Relaxed surfaces of YGe (Cmcm)

Miller indices refer to the conventional cell with roughly a = 4.3 Å, b = 10.7 Å, c = 4.0 Å. A slab's termination, or an adsorbate's site, needn't be the most stable one. Unless it was free, the lattice is the bulk crystal's, which may come from another functional.

A (010) slab with O added as an adsorbate (8 Ge, 1 O and 8 Y atoms), relaxed in RPBE with the first 8 atoms held:
17
Lattice="4.0032 4.3281 0 -4.0032 4.3281 0 0 0 23.7269" pbc="T T F"
Y -3.002 4.328 6.508
Y 1.001 4.328 6.508
Ge -1.001 2.164 6.885
Ge -1.001 6.492 6.885
Ge 1.001 2.164 8.823
Ge 1.001 6.492 8.823
Y -1.001 4.328 9.393
Y 3.002 4.328 9.393
Y 1.001 2.164 11.886
Y 1.004 6.486 11.886
Ge -1.003 4.329 12.271
Ge 3.007 4.324 12.398
Ge -2.584 4.313 14.265
Ge 0.58 4.313 14.263
Y -1.002 1.725 15.001
Y -1.002 6.895 14.99
O 2.995 4.307 16.118

A (010) slab (8 Ge and 8 Y atoms), relaxed in RPBE with the first 8 atoms held:
16
Lattice="4.0032 4.3281 0 -4.0032 4.3281 0 0 0 23.7269" pbc="T T F"
Y -3.002 4.328 6.508
Y 1.001 4.328 6.508
Ge -1.001 2.164 6.885
Ge -1.001 6.492 6.885
Ge 1.001 2.164 8.823
Ge 1.001 6.492 8.823
Y -1.001 4.328 9.393
Y 3.002 4.328 9.393
Y 1.002 2.168 11.838
Y 1.002 6.498 11.838
Ge -1.001 4.334 12.402
Ge 3.004 4.333 12.402
Ge -3.002 4.334 14.346
Ge 1.002 4.334 14.343
Y -1 2.171 14.718
Y -1.001 6.498 14.718
